Relaxed point defects in Bi2WO6 (Pca21)

Each is one defect in a periodic cell, named by the atoms that it adds and removes. Nearby atoms may have rearranged, and its site needn't be the most stable one. Unless it was free, the lattice is the bulk crystal's, which may come from another functional.

O in place of one Bi atom (Bi31O97W16, charge -1), loosely relaxed in r2SCAN:
144
Lattice="0 0 -10.9997 10.9602 0 -5.4998 0 -16.569 0" pbc="T T T"
W 10.933 -4.138 -16.364
O 10.552 -2.373 -15.882
O 9.659 -8.273 -15.049
O 9.741 -12.76 -14.907
O 9.43 -0.078 -14.883
O 9.69 -4.502 -14.624
Bi 8.114 -15.299 -13.787
Bi 8.365 -9.568 -13.847
Bi 10.863 -1.249 -13.775
W 5.499 -12.421 -13.64
W 8.229 -4.147 -13.623
O 10.553 -10.651 -13.285
O 5.05 -10.628 -13.269
O 7.752 -5.923 -13.258
O 5.858 -14.203 -13.222
O 8.612 -2.392 -13.152
O 6.845 -16.56 -12.25
O 4.033 -8.285 -12.292
O 6.771 -8.309 -12.292
O 9.527 -8.271 -12.303
O 4.046 -16.522 -12.206
O 9.611 -16.516 -12.193
O 3.937 -12.744 -12.176
O 9.391 -12.716 -12.167
O 6.656 -3.806 -12.158
O 6.709 -12.097 -11.886
O 9.49 -4.534 -11.899
O 3.987 -4.434 -11.894
Bi 5.329 -9.587 -11.1
Bi 10.825 -9.558 -11.092
Bi 2.612 -7.018 -11.08
Bi 8.073 -7.031 -11.085
Bi 5.537 -15.273 -11.033
Bi 8.296 -1.244 -11.044
W 2.7 -12.476 -10.896
W 8.184 -12.376 -10.886
W 10.939 -4.172 -10.902
W 5.442 -4.136 -10.879
Bi 2.83 -1.246 -10.874
O 8.587 -10.571 -10.581
O 3.122 -10.661 -10.524
O 0.435 -5.916 -10.507
O 5.894 -5.918 -10.528
O 10.517 -2.362 -10.522
O 2.495 -14.227 -10.419
O 7.824 -14.165 -10.416
O 5.067 -2.354 -10.412
O 4.113 -16.539 -9.491
O 6.795 -16.509 -9.489
O 1.452 -8.282 -9.538
O 4.178 -8.291 -9.546
O 6.917 -8.294 -9.537
O 9.664 -8.269 -9.548
O 9.51 -0.047 -9.457
O 4.34 -12.693 -9.422
O 9.727 -12.597 -9.444
O 1.573 -3.804 -9.414
O 7.035 -3.809 -9.421
O 1.484 -0.194 -9.353
O 1.464 -12.156 -9.165
O 6.982 -12.031 -9.125
O 4.231 -4.496 -9.138
O 9.712 -4.451 -9.134
Bi 2.868 -9.578 -8.357
Bi 10.825 -1.437 -8.428
Bi 2.571 -15.277 -8.324
Bi 8.123 -15.223 -8.319
Bi 8.375 -9.559 -8.333
Bi 0.131 -7.021 -8.335
Bi 5.609 -7.03 -8.331
Bi 5.412 -1.24 -8.274
W 0.008 -12.448 -8.147
W 5.526 -12.402 -8.124
W 2.78 -4.143 -8.128
W 8.241 -4.127 -8.132
O 2.323 -5.923 -7.757
O 7.801 -5.908 -7.762
O 5.954 -14.195 -7.731
O 5.053 -10.631 -7.734
O 10.545 -10.588 -7.729
O 3.196 -2.369 -7.702
O 8.641 -2.342 -7.713
O 0.372 -14.211 -7.642
O 1.305 -8.3 -6.789
O 4.053 -8.279 -6.8
O 6.793 -8.287 -6.788
O 9.528 -8.258 -6.787
O 4.236 -16.561 -6.741
O 1.423 -16.532 -6.662
O 7.055 -16.526 -6.718
O 3.957 -12.78 -6.653
O 9.419 -12.756 -6.698
O 1.2 -3.821 -6.668
O 6.676 -3.798 -6.663
O 9.858 -0.045 -6.704
O 1.293 -12.084 -6.425
O 6.76 -12.08 -6.381
O 4.015 -4.481 -6.388
O 9.479 -4.456 -6.377
Bi 5.358 -9.567 -5.584
Bi 10.827 -9.587 -5.618
Bi 2.63 -7.032 -5.587
Bi 8.097 -7.012 -5.572
Bi 0.096 -15.278 -5.488
Bi 5.653 -15.274 -5.538
Bi 2.88 -1.221 -5.528
W 2.727 -12.408 -5.389
W 8.233 -12.443 -5.398
W 5.463 -4.127 -5.376
Bi 8.372 -1.257 -5.415
O 3.197 -10.627 -5.055
O 8.672 -10.647 -5.021
O 0.438 -5.928 -5.01
O 5.912 -5.903 -4.989
O 2.31 -14.171 -4.89
O 7.796 -14.197 -4.948
O 5.081 -2.35 -4.938
O 4.016 -16.486 -3.992
O 1.437 -8.296 -4.044
O 4.176 -8.28 -4.048
O 6.924 -8.285 -4.036
O 1.302 -0.053 -3.971
O 6.759 -0.01 -4.001
O 4.279 -12.731 -3.921
O 1.508 -3.784 -3.917
O 7.04 -3.788 -3.921
O 1.465 -11.96 -3.689
O 6.957 -12.079 -3.638
O 4.193 -4.455 -3.645
Bi 2.487 -15.237 -2.776
Bi 2.866 -9.568 -2.839
Bi 0.137 -7.02 -2.822
Bi 5.606 -7.02 -2.826
Bi 5.265 -1.212 -2.763
W 0.029 -12.41 -2.675
O 0.401 -14.187 -2.553
W 2.74 -4.113 -2.638
O 2.298 -5.899 -2.256
O 3.094 -2.333 -2.231
O 1.308 -8.288 -1.295
O 1.175 -3.792 -1.153
O 1.22 -0.096 -1.216
O 1.255 -12.192 -0.945
O 0.075 -16.09 -0.533

O in place of one Bi atom (Bi31O97W16, charge -3), loosely relaxed in r2SCAN:
144
Lattice="0 0 -10.9997 10.9602 0 -5.4998 0 -16.569 0" pbc="T T T"
Bi 10.959 -9.557 -16.496
O 10.557 -2.299 -15.962
O 9.526 -16.555 -15.013
O 9.664 -7.198 -14.864
O 9.84 -8.635 -14.784
O 9.629 -4.483 -14.771
O 9.606 -12.841 -14.732
Bi 10.836 -1.307 -13.856
Bi 8.093 -15.309 -13.813
Bi 5.594 -6.982 -13.796
Bi 8.257 -9.597 -13.667
W 8.255 -4.141 -13.665
W 5.466 -12.462 -13.604
W 10.953 -12.45 -13.602
O 5.912 -14.247 -13.204
O 5.059 -10.69 -13.2
O 7.694 -5.845 -13.228
O 8.675 -2.342 -13.249
O 10.467 -10.721 -13.146
O 4.176 -16.561 -12.261
O 9.66 -16.558 -12.277
O 6.729 -8.239 -12.266
O 6.922 -0.028 -12.255
O 4.009 -8.294 -12.233
O 6.932 -12.115 -12.051
O 9.356 -8.432 -12.111
O 6.73 -3.708 -12.126
O 9.602 -12.857 -11.964
O 4.106 -12.844 -11.982
O 9.528 -4.458 -11.975
O 4.05 -4.417 -11.968
Bi 0.134 -15.301 -11.063
Bi 10.856 -9.534 -11.059
Bi 2.865 -1.294 -11.075
Bi 8.368 -1.294 -11.09
Bi 5.614 -15.322 -11.049
Bi 5.331 -9.529 -11.014
Bi 8.12 -7.013 -11.036
W 2.752 -12.439 -10.861
Bi 2.571 -7.033 -10.939
O 0.541 -5.847 -10.867
W 0.004 -4.131 -10.943
W 5.47 -4.104 -10.905
W 10.946 -4.132 -10.92
W 8.231 -12.467 -10.847
O 10.585 -2.321 -10.552
O 7.77 -14.257 -10.456
O 2.276 -14.217 -10.455
O 3.26 -10.704 -10.482
O 5.922 -5.861 -10.53
O 5.041 -2.307 -10.479
O 8.652 -10.729 -10.404
O 1.549 -8.49 -9.74
O 4.219 -8.269 -9.467
O 6.944 -8.273 -9.525
O 1.309 -0.008 -9.513
O 4.041 0 -9.513
O 6.777 -0.046 -9.503
O 9.52 0.001 -9.526
O 9.673 -8.244 -9.425
O 1.474 -3.85 -9.422
O 6.963 -3.707 -9.392
O 6.768 -12.139 -9.302
O 1.299 -12.041 -9.288
O 9.615 -12.868 -9.236
O 4.086 -12.829 -9.212
O 4.181 -4.425 -9.217
O 9.668 -4.351 -9.222
Bi 2.621 -15.311 -8.304
Bi 8.076 -15.327 -8.306
Bi 2.765 -9.498 -8.267
Bi 5.636 -7.012 -8.266
Bi 5.332 -1.314 -8.328
Bi 10.826 -1.284 -8.319
Bi 8.375 -9.497 -8.22
W 2.736 -4.174 -8.167
W 8.226 -4.104 -8.168
W 5.462 -12.454 -8.104
O 7.827 -5.885 -7.928
O 10.515 -10.67 -7.792
O 2.444 -5.931 -7.77
O 0.472 -14.224 -7.713
O 5.915 -14.246 -7.711
O 5.071 -10.686 -7.699
O 3.114 -2.35 -7.748
O 8.613 -2.293 -7.72
O 6.798 -8.295 -6.793
O 4.089 -8.238 -6.772
O 1.455 -0.008 -6.753
O 4.182 -0.011 -6.77
O 6.922 -0.031 -6.752
O 9.67 0.001 -6.77
O 1.394 -8.425 -6.727
O 1.263 -3.856 -6.656
O 6.937 -12.114 -6.564
O 9.532 -8.259 -6.61
O 6.759 -3.839 -6.618
O 4.133 -12.81 -6.463
O 9.626 -12.793 -6.48
O 1.455 -12.08 -6.549
O 4.069 -4.407 -6.46
O 9.508 -4.417 -6.483
Bi 2.534 -6.992 -5.654
Bi 0.129 -15.312 -5.563
Bi 5.623 -15.322 -5.559
Bi 5.376 -9.526 -5.575
Bi 2.87 -1.298 -5.588
Bi 8.374 -1.307 -5.572
Bi 8.167 -6.902 -5.46
W 8.239 -12.452 -5.368
W 2.757 -12.438 -5.354
W 5.47 -4.122 -5.38
O 7.799 -14.251 -4.981
O 2.302 -14.226 -4.978
O 3.208 -10.67 -4.967
O 0.403 -5.889 -4.965
O 5.848 -5.893 -4.957
O 5.092 -2.316 -4.991
O 8.629 -10.716 -4.92
O 4.215 -8.288 -4.003
O 1.442 -8.233 -3.988
O 7.001 -8.232 -3.997
O 1.299 -0.017 -4.01
O 4.041 -0.004 -4.022
O 6.782 -0.019 -4
O 6.974 -3.765 -3.881
O 1.509 -3.74 -3.925
O 6.772 -12.153 -3.802
O 1.33 -12.101 -3.793
O 4.094 -12.82 -3.719
O 4.17 -4.398 -3.694
Bi 2.615 -15.314 -2.812
Bi 2.857 -9.504 -2.801
Bi 0.146 -6.962 -2.754
Bi 5.345 -1.291 -2.817
W 2.73 -4.087 -2.652
W -0.001 -12.438 -2.616
O 2.282 -5.835 -2.274
O 0.478 -14.219 -2.193
O 3.169 -2.29 -2.237
O 1.302 -8.266 -1.318
O 1.436 -0.023 -1.267
O 1.211 -3.614 -1.201
O 1.443 -12.052 -1.045

O in place of one Bi atom (Bi31O97W16, charge -2, atomic moments summing to 0.8 μB), loosely relaxed in r2SCAN:
144
Lattice="0 0 -10.9997 10.9602 0 -5.4998 0 -16.569 0" pbc="T T T"
O 10.558 -2.3 -15.951
O 9.529 -16.557 -15.013
O 9.816 -8.566 -14.78
O 9.746 -7.239 -14.763
O 9.608 -12.826 -14.73
O 9.643 -4.485 -14.742
Bi 10.838 -1.316 -13.855
Bi 8.099 -15.298 -13.81
Bi 5.615 -6.992 -13.816
W 8.262 -4.153 -13.654
W 5.471 -12.454 -13.607
W 10.957 -12.437 -13.603
Bi 8.175 -9.615 -13.615
O 5.925 -14.231 -13.212
O 5.064 -10.683 -13.196
O 10.478 -10.697 -13.17
O 7.711 -5.865 -13.218
O 8.673 -2.351 -13.239
O 4.183 -16.563 -12.26
O 9.664 -16.564 -12.272
O 6.729 -8.263 -12.267
O 6.927 -0.012 -12.252
O 4.012 -8.292 -12.249
O 9.347 -8.43 -12.139
O 6.734 -3.737 -12.11
O 4.102 -12.834 -11.995
O 9.606 -12.823 -11.964
O 6.936 -12.1 -12.05
O 9.519 -4.473 -11.955
O 4.048 -4.432 -11.964
Bi 0.138 -15.303 -11.055
Bi 10.854 -9.534 -11.086
Bi 2.871 -1.294 -11.075
Bi 8.369 -1.292 -11.086
Bi 5.617 -15.315 -11.041
Bi 5.299 -9.54 -11.013
Bi 2.549 -7.052 -10.95
Bi 8.112 -7.013 -11.048
W 2.752 -12.439 -10.864
W 0.012 -4.133 -10.93
W 5.464 -4.121 -10.9
W 10.943 -4.144 -10.911
W 8.23 -12.457 -10.845
O 0.527 -5.855 -10.84
O 2.278 -14.211 -10.466
O 7.778 -14.239 -10.465
O 3.257 -10.704 -10.486
O 5.899 -5.895 -10.533
O 5.06 -2.325 -10.472
O 10.566 -2.349 -10.515
O 8.647 -10.709 -10.401
O 1.511 -8.512 -9.756
O 4.178 -8.267 -9.482
O 6.925 -8.266 -9.517
O 9.66 -8.247 -9.45
O 1.31 -0.006 -9.515
O 4.041 -0.005 -9.515
O 6.777 -0.026 -9.499
O 9.527 -0.001 -9.521
O 1.487 -3.835 -9.421
O 6.957 -3.792 -9.363
O 6.78 -12.123 -9.297
O 1.306 -12.043 -9.29
O 4.106 -12.823 -9.227
O 9.616 -12.844 -9.236
O 4.182 -4.44 -9.21
O 9.647 -4.423 -9.198
Bi 2.621 -15.309 -8.303
Bi 8.088 -15.322 -8.297
Bi 2.727 -9.499 -8.275
Bi 8.372 -9.518 -8.268
Bi 5.572 -7.004 -8.316
Bi 5.336 -1.306 -8.321
Bi 10.843 -1.273 -8.312
W 2.738 -4.172 -8.16
W 5.471 -12.442 -8.104
W 8.232 -4.1 -8.134
O 10.524 -10.655 -7.796
O 2.436 -5.931 -7.77
O 0.469 -14.21 -7.717
O 5.934 -14.225 -7.706
O 5.064 -10.679 -7.7
O 7.811 -5.899 -7.745
O 3.127 -2.357 -7.731
O 8.612 -2.311 -7.747
O 4.076 -8.252 -6.79
O 6.775 -8.246 -6.78
O 1.46 0.001 -6.752
O 4.192 -0.006 -6.767
O 9.673 -0.005 -6.766
O 1.38 -8.419 -6.747
O 1.249 -3.854 -6.654
O 6.934 -0.02 -6.75
O 6.941 -12.081 -6.554
O 9.528 -8.278 -6.639
O 6.745 -3.787 -6.607
O 4.128 -12.804 -6.476
O 9.628 -12.758 -6.477
O 1.453 -12.069 -6.549
O 9.498 -4.396 -6.452
O 4.076 -4.427 -6.447
Bi 2.536 -6.997 -5.668
Bi 0.125 -15.309 -5.565
Bi 5.634 -15.305 -5.559
Bi 5.34 -9.541 -5.58
Bi 8.049 -6.903 -5.618
Bi 2.874 -1.287 -5.582
Bi 8.379 -1.292 -5.544
W 2.755 -12.437 -5.36
W 8.243 -12.419 -5.357
W 5.472 -4.113 -5.372
O 2.306 -14.216 -4.984
O 7.802 -14.219 -4.984
O 3.224 -10.666 -4.984
O 0.41 -5.903 -4.963
O 5.925 -5.913 -5.015
O 5.077 -2.331 -4.968
O 8.654 -10.687 -4.895
O 4.051 -16.566 -4.015
O 4.217 -8.285 -4.016
O 7.017 -8.254 -3.974
O 1.44 -8.241 -4.008
O 1.303 -0.007 -4.009
O 6.798 -0.011 -4.004
O 1.528 -3.757 -3.932
O 6.979 -3.779 -3.872
O 1.335 -12.095 -3.795
O 6.78 -12.124 -3.796
O 4.108 -12.808 -3.734
O 4.19 -4.464 -3.695
Bi 2.627 -15.308 -2.814
Bi 2.859 -9.503 -2.817
Bi 0.142 -6.97 -2.781
Bi 5.353 -1.28 -2.803
W 2.747 -4.108 -2.658
W 0.008 -12.437 -2.618
O 2.273 -5.846 -2.265
O 0.475 -14.205 -2.2
O 3.187 -2.313 -2.249
O 1.304 -8.295 -1.349
O 1.444 -0.014 -1.268
O 1.211 -3.632 -1.2
O 1.44 -12.04 -1.044
Bi 0.008 -9.597 -0.096

O in place of one W atom (Bi32O97W15, charge +2, atomic moments summing to 1.7 μB), loosely relaxed in r2SCAN:
144
Lattice="0 0 -10.9997 10.9602 0 -5.4998 0 -16.569 0" pbc="T T T"
O 9.658 -8.281 -15.117
O 9.792 -12.716 -14.96
O 9.568 -0.077 -14.998
O 9.639 -4.539 -14.549
Bi 8.134 -15.302 -13.805
Bi 8.357 -9.514 -13.846
W 5.503 -12.44 -13.621
W 8.248 -4.098 -13.607
Bi 10.849 -1.252 -13.625
O 10.522 -10.647 -13.263
O 5.911 -14.225 -13.193
O 5.066 -10.651 -13.23
O 7.671 -5.86 -13.177
O 8.657 -2.31 -13.178
O 4.009 -8.305 -12.256
O 6.75 -8.314 -12.318
O 9.47 -8.227 -12.318
O 3.906 -12.782 -12.174
O 9.359 -12.755 -12.203
O 4.142 -0.037 -12.2
O 6.915 -0.028 -12.231
O 9.677 -0.027 -12.202
O 6.606 -3.642 -12.103
O 3.905 -4.104 -11.919
O 6.696 -12.094 -11.846
O 9.422 -4.382 -11.817
Bi 10.788 -9.519 -11.156
Bi 5.395 -9.613 -11.11
Bi 2.531 -7.456 -11.052
Bi 8.042 -6.97 -11.147
Bi 0.112 -15.259 -11.009
Bi 5.605 -15.29 -11.022
Bi 8.294 -1.276 -11.003
W 2.706 -12.427 -10.885
W 8.184 -12.438 -10.888
W 10.917 -4.22 -10.83
W 5.402 -4.041 -10.847
Bi 2.816 -1.193 -10.812
O 5.769 -5.842 -10.631
O 7.798 -14.234 -10.467
O 3.205 -10.671 -10.479
O 8.623 -10.666 -10.499
O 2.304 -14.204 -10.428
O 1.249 -6.05 -10.409
O 5.061 -2.27 -10.292
O 10.689 -2.428 -10.235
O 1.387 -8.573 -9.577
O 6.811 -8.272 -9.554
O 9.59 -8.274 -9.55
O 4.015 -8.181 -9.58
O 9.526 -16.526 -9.506
O 9.796 -12.82 -9.465
O 1.328 -0.017 -9.451
O 6.788 -0.008 -9.491
O 4.032 -16.506 -9.403
O 4.312 -12.792 -9.437
O 6.999 -3.821 -9.431
O 1.614 -3.546 -9.295
O 1.497 -12.092 -9.101
O 6.989 -12.15 -9.099
O 9.658 -4.567 -9.121
O 4.206 -4.444 -9.114
Bi 0.275 -6.921 -8.516
Bi 8.265 -9.551 -8.354
Bi 8.062 -15.259 -8.298
Bi 2.854 -9.652 -8.263
Bi 5.574 -6.966 -8.317
Bi 10.807 -1.228 -8.251
Bi 2.592 -15.253 -8.215
Bi 5.35 -1.255 -8.215
W 5.498 -12.458 -8.138
W 0.008 -12.427 -8.14
W 2.748 -4.077 -8.1
W 8.214 -4.121 -8.148
O 5.076 -10.666 -7.787
O 10.442 -10.696 -7.797
O 8.669 -2.336 -7.791
O 5.855 -14.258 -7.708
O 0.35 -14.219 -7.704
O 2.27 -5.886 -7.715
O 7.717 -5.856 -7.687
O 3.257 -2.344 -7.544
O 1.32 -8.304 -6.882
O 9.522 -8.293 -6.858
O 4.074 -8.252 -6.844
O 6.78 -8.235 -6.8
O 9.641 -16.551 -6.732
O 4.144 -16.503 -6.674
O 6.916 -16.549 -6.701
O 3.898 -12.778 -6.684
O 9.359 -12.78 -6.687
O 6.69 -3.68 -6.652
O 1.381 -0.036 -6.733
O 1.2 -3.795 -6.558
O 6.677 -12.187 -6.352
O 1.235 -12.123 -6.373
O 4.084 -4.554 -6.334
O 9.417 -4.499 -6.334
O 10.642 -3.889 -6.086
O 10.575 -2.594 -5.793
Bi 2.567 -6.993 -5.671
Bi 10.697 -9.708 -5.605
Bi 5.39 -9.518 -5.597
Bi 8.131 -6.995 -5.568
Bi 0.116 -15.294 -5.483
Bi 5.574 -15.257 -5.51
Bi 2.898 -1.279 -5.465
Bi 8.287 -1.258 -5.54
W 2.698 -12.458 -5.387
W 8.166 -12.457 -5.386
W 5.52 -4.122 -5.357
O 0.295 -6.039 -5.159
O 3.161 -10.652 -5.055
O 8.563 -10.651 -5.073
O 6.039 -5.886 -4.985
O 2.334 -14.225 -4.933
O 7.857 -14.245 -4.898
O 4.988 -2.383 -4.878
O 1.398 -8.341 -4.089
O 4.187 -8.295 -4.067
O 6.932 -8.263 -4.063
O 6.824 -0.039 -3.988
O 1.309 -16.566 -3.928
O 4.105 -16.502 -3.95
O 4.296 -12.748 -3.915
O 7.001 -3.719 -3.877
O 1.501 -4.295 -3.797
O 1.483 -12.082 -3.625
O 6.968 -12.116 -3.611
O 4.249 -4.674 -3.609
Bi 2.846 -9.657 -3.004
Bi 5.63 -6.977 -2.881
Bi 0.049 -7.134 -2.845
O 3.073 -2.325 -2.799
Bi 2.645 -15.311 -2.701
W 0.001 -12.446 -2.653
Bi 5.422 -1.227 -2.747
W 2.817 -4.393 -2.59
O 0.393 -14.208 -2.16
O 2.464 -6.056 -1.957
O 2.003 -2.591 -1.881
O 1.244 -8.497 -1.358
O 1.418 -16.56 -1.173
O 1.25 -12.064 -0.881

O in place of one W atom (Bi32O97W15, charge +4), loosely relaxed in r2SCAN:
144
Lattice="0 0 -10.9997 10.9602 0 -5.4998 0 -16.569 0" pbc="T T T"
O 9.629 -8.24 -15.136
O 9.494 -0.086 -15.017
O 9.774 -12.754 -14.95
O 9.717 -4.651 -14.384
Bi 8.097 -15.283 -13.835
Bi 8.351 -9.492 -13.831
Bi 10.816 -1.272 -13.665
W 5.486 -12.449 -13.62
W 10.957 -12.443 -13.641
W 8.269 -4.139 -13.545
O 10.522 -10.659 -13.291
O 5.933 -14.229 -13.193
O 5.023 -10.659 -13.237
O 8.682 -2.335 -13.175
O 7.642 -5.861 -13.105
O 4.141 -16.499 -12.273
O 6.726 -8.299 -12.327
O 3.984 -8.204 -12.299
O 9.48 -8.234 -12.33
O 6.778 -0.193 -12.295
O 3.907 -12.812 -12.162
O 9.356 -12.752 -12.2
O 9.63 -0.059 -12.2
O 6.551 -3.616 -12.148
O 6.69 -12.087 -11.859
O 3.876 -4.304 -11.759
O 9.386 -4.333 -11.695
Bi 10.804 -9.512 -11.166
Bi 5.35 -9.578 -11.136
Bi 2.503 -7.332 -11.1
Bi 8.037 -6.987 -11.113
Bi 0.114 -15.336 -11.024
Bi 5.575 -15.299 -11.02
Bi 8.263 -1.362 -11.041
Bi 2.834 -1.329 -11.041
W 2.689 -12.439 -10.893
W 8.173 -12.432 -10.896
W 5.39 -4.061 -10.847
O 2.267 -14.247 -10.478
O 7.808 -14.247 -10.473
O 3.181 -10.687 -10.505
O 8.624 -10.666 -10.507
O 5.911 -5.817 -10.519
O 1.171 -6.003 -10.398
O 5.033 -2.278 -10.336
O 10.723 -2.422 -10.083
O 1.384 -8.511 -9.619
O 6.8 -8.302 -9.556
O 9.611 -8.294 -9.559
O 3.99 -8.119 -9.62
O 6.814 -0.026 -9.556
O 4.022 -16.529 -9.519
O 9.762 -12.807 -9.453
O 1.288 -0.072 -9.536
O 4.271 -12.827 -9.421
O 7.138 -3.674 -9.421
O 1.798 -3.549 -9.422
O 9.545 -0.093 -9.438
O 1.481 -12.142 -9.122
O 6.95 -12.135 -9.13
O 9.73 -4.631 -9.061
O 4.352 -4.415 -8.985
Bi 0.269 -6.888 -8.497
Bi 2.575 -15.291 -8.352
Bi 8.096 -15.288 -8.369
Bi 8.281 -9.563 -8.377
Bi 2.819 -9.597 -8.295
Bi 5.566 -6.965 -8.34
Bi 5.305 -1.257 -8.294
W 10.944 -12.448 -8.155
Bi 10.922 -1.283 -8.218
W 5.481 -12.462 -8.15
W 8.268 -4.148 -8.141
W 2.809 -4.038 -8.109
O 5.895 -14.285 -7.763
O 5.046 -10.698 -7.771
O 10.444 -10.693 -7.783
O 0.323 -14.246 -7.679
O 7.749 -5.853 -7.687
O 2.29 -5.806 -7.693
O 9.008 -2.488 -7.596
O 3.234 -2.262 -7.584
O 1.349 -8.282 -6.886
O 4.077 -8.27 -6.867
O 9.514 -8.271 -6.846
O 6.792 -8.242 -6.79
O 4.143 -16.477 -6.745
O 6.971 -16.541 -6.728
O 3.924 -12.852 -6.65
O 9.365 -12.801 -6.679
O 1.069 -3.666 -6.699
O 9.772 -0.206 -6.704
O 1.355 -0.079 -6.741
O 6.738 -3.653 -6.616
O 6.686 -12.218 -6.367
O 1.26 -12.125 -6.402
O 9.522 -4.727 -6.213
O 4.069 -4.341 -6.229
O 10.596 -4.028 -5.83
Bi 5.575 -15.191 -5.658
Bi 10.717 -9.67 -5.616
Bi 5.383 -9.53 -5.618
Bi 2.607 -6.987 -5.644
Bi 8.128 -7.036 -5.558
Bi 2.884 -1.251 -5.55
Bi 0.071 -15.322 -5.534
Bi 8.21 -1.303 -5.519
W 2.695 -12.476 -5.39
W 8.171 -12.462 -5.384
W 0.007 -4.171 -5.341
W 5.558 -4.069 -5.288
O 0.397 -5.955 -5.174
O 10.343 -2.922 -5.24
O 3.167 -10.678 -5.057
O 8.585 -10.67 -5.078
O 5.998 -5.852 -5.007
O 7.847 -14.264 -4.877
O 2.26 -14.241 -4.931
O 5.201 -2.253 -4.751
O 1.418 -8.305 -4.12
O 4.195 -8.296 -4.081
O 6.936 -8.224 -4.056
O 1.776 -4.057 -4.118
O 4.037 -16.398 -4.017
O 6.76 -0.046 -3.977
O 4.258 -12.792 -3.892
O 7.139 -3.787 -3.906
O 1.287 -0.066 -3.934
O 1.461 -12.088 -3.637
O 6.932 -12.112 -3.631
O 4.33 -4.479 -3.497
Bi 2.839 -9.645 -3.019
Bi 0.058 -7.102 -2.854
Bi 5.601 -6.941 -2.874
Bi 2.554 -15.217 -2.773
Bi 5.261 -1.062 -2.818
W 2.765 -4.113 -2.639
O 3.546 -2.233 -2.337
O 0.375 -14.23 -2.196
O 2.273 -5.777 -2.056
O 1.371 -2.806 -1.861
O 1.242 -8.428 -1.385
O 1.391 -0.062 -1.292
O 1.241 -12.085 -0.899

O in place of one W atom (Bi32O97W15, charge -2, atomic moments summing to 1.7 μB), loosely relaxed in r2SCAN:
144
Lattice="0 0 -10.9997 10.9602 0 -5.4998 0 -16.569 0" pbc="T T T"
O 9.615 -8.296 -15.029
O 9.538 -0.1 -15.002
O 9.767 -12.783 -14.912
O 9.718 -4.546 -14.409
Bi 8.109 -15.299 -13.816
Bi 8.336 -9.535 -13.772
Bi 5.59 -6.992 -13.799
Bi 10.841 -1.275 -13.669
W 5.504 -12.445 -13.635
W 8.232 -4.136 -13.585
O 5.045 -10.688 -13.272
O 10.531 -10.67 -13.259
O 5.943 -14.229 -13.198
O 7.706 -5.911 -13.204
O 8.639 -2.343 -13.138
O 4.194 -16.559 -12.258
O 4.037 -8.28 -12.325
O 6.767 -8.281 -12.278
O 3.952 -12.813 -12.153
O 9.419 -12.777 -12.157
O 9.467 -8.314 -12.243
O 6.614 -3.76 -12.156
O 6.953 -0.007 -12.237
O 9.689 -0.034 -12.237
O 6.757 -12.097 -11.902
O 3.972 -4.446 -11.857
O 9.377 -4.467 -11.741
Bi 5.295 -9.521 -11.066
Bi 10.852 -9.525 -11.099
Bi 8.087 -7.001 -11.081
Bi 2.863 -1.358 -11.103
Bi 0.105 -15.352 -11.021
Bi 5.6 -15.311 -11.048
Bi 2.419 -6.911 -11.043
Bi 8.336 -1.296 -11.026
W 2.724 -12.447 -10.885
W 8.198 -12.438 -10.881
W 5.429 -4.152 -10.864
W 10.934 -4.143 -10.904
O 0.364 -6.302 -10.656
O 7.806 -14.223 -10.45
O 3.174 -10.679 -10.53
O 8.652 -10.68 -10.481
O 5.908 -5.925 -10.536
O 10.62 -2.341 -10.489
O 2.325 -14.237 -10.449
O 5.064 -2.346 -10.415
O 9.526 -16.54 -9.513
O 1.456 -8.353 -9.527
O 4.195 -8.293 -9.488
O 6.923 -8.291 -9.527
O 9.656 -8.299 -9.508
O 7.095 -3.822 -9.465
O 1.804 -3.747 -9.531
O 1.285 -0.069 -9.496
O 4.037 0 -9.492
O 6.778 -0.023 -9.501
O 4.275 -12.78 -9.408
O 9.771 -12.804 -9.415
O 1.471 -12.115 -9.15
O 6.946 -12.112 -9.146
O 4.378 -4.46 -9.03
O 9.796 -4.355 -9.001
Bi 0.096 -6.794 -8.601
Bi 2.603 -15.332 -8.32
Bi 8.076 -15.293 -8.308
Bi 8.333 -9.571 -8.326
Bi 2.833 -9.525 -8.272
Bi 5.591 -7.027 -8.318
Bi 5.327 -1.288 -8.303
Bi 10.824 -1.279 -8.259
W 2.8 -4.139 -8.169
W 0.021 -12.446 -8.132
W 5.491 -12.433 -8.132
W 8.241 -4.096 -8.122
O 2.329 -5.935 -7.864
O 10.521 -10.685 -7.757
O 0.394 -14.231 -7.703
O 5.887 -14.229 -7.716
O 5.067 -10.676 -7.73
O 7.875 -5.881 -7.717
O 8.554 -2.289 -7.709
O 3.159 -2.359 -7.616
O 6.871 -16.551 -6.759
O 1.355 -8.337 -6.769
O 6.797 -8.271 -6.77
O 9.515 -8.303 -6.786
O 4.071 -8.24 -6.786
O 1.079 -3.884 -6.797
O 1.391 -0.08 -6.758
O 4.143 -16.541 -6.739
O 3.945 -12.813 -6.655
O 9.425 -12.795 -6.661
O 6.611 -3.805 -6.7
O 9.62 -0.01 -6.724
O 1.281 -12.114 -6.406
O 6.759 -12.131 -6.398
O 3.979 -4.502 -6.282
O 9.22 -4.364 -6.16
O 10.456 -3.793 -5.884
Bi 5.564 -15.255 -5.564
Bi 2.563 -7.007 -5.594
Bi 8.124 -6.992 -5.553
Bi 8.215 -1.282 -5.568
Bi 0.142 -15.321 -5.507
Bi 5.361 -9.508 -5.537
Bi 10.826 -9.544 -5.547
Bi 2.91 -1.307 -5.52
W 2.724 -12.443 -5.383
W 8.21 -12.442 -5.385
O 10.383 -2.54 -5.436
W 5.461 -4.148 -5.34
O 3.195 -10.687 -5.034
O 8.663 -10.675 -5.021
O 0.38 -5.907 -4.962
O 5.973 -5.912 -4.997
O 5.103 -2.312 -4.961
O 2.326 -14.241 -4.947
O 7.833 -14.231 -4.936
O 4.138 -8.245 -4.065
O 1.724 -3.828 -4.134
O 4.078 -16.518 -4.007
O 6.788 -16.535 -4.019
O 6.894 -8.287 -4.01
O 1.42 -8.246 -4.013
O 1.309 -0.02 -3.977
O 4.288 -12.818 -3.909
O 7.087 -3.762 -3.938
O 1.476 -12.117 -3.651
O 6.949 -12.111 -3.656
O 4.349 -4.455 -3.567
Bi 2.618 -15.303 -2.787
Bi 2.841 -9.506 -2.789
Bi 0.054 -7.024 -2.773
Bi 5.383 -1.255 -2.82
W 2.745 -4.115 -2.687
W 0.022 -12.45 -2.636
O 3.364 -2.264 -2.357
O 0.413 -14.233 -2.192
O 2.18 -5.801 -2.229
O 1.602 -3.147 -1.503
O 1.321 -8.334 -1.338
O 1.411 -0.047 -1.254
O 1.283 -12.112 -0.909
